Relaxed crystal structures

SrNi6Ge4 (P-6m2), relaxed in r2SCAN:
{"group": "P-6m2", "cell": {"a": 6.801, "c": 3.822}, "sites": [["Sr", "1a", 0, 0, 0], ["Ni", "3j", 0.5374, 0.4626, 0], ["Ni", "3k", 0.2091, 0.7909, 0.5], ["Ge", "1c", "1/3", "2/3", 0], ["Ge", "3k", 0.8041, 0.1959, 0.5]]}

NiGe2 (Cmce), relaxed in r2SCAN:
{"group": "Cmce", "cell": {"a": 10.799, "b": 5.739, "c": 5.728}, "sites": [["Ni", "8d", 0.1156, 0, 0], ["Ge", "8e", 0.25, 0.2444, 0.25], ["Ge", "8f", 0, 0.1547, 0.3434]]}

Sr3Ni4Ge4 (Immm), relaxed in r2SCAN:
{"group": "Immm", "cell": {"a": 4.161, "b": 4.372, "c": 23.891}, "sites": [["Sr", "2a", 0, 0, 0], ["Sr", "4j", 0.5, 0, 0.1489], ["Ni", "4i", 0, 0, 0.2482], ["Ni", "4j", 0.5, 0, 0.3982], ["Ge", "4i", 0, 0, 0.4473], ["Ge", "4j", 0.5, 0, 0.2967]]}

NiGe2 (Fm-3m), relaxed in r2SCAN:
{"group": "Fm-3m", "cell": {"a": 5.683}, "sites": [["Ni", "4a", 0, 0, 0], ["Ge", "8c", 0.25, 0.25, 0.25]]}
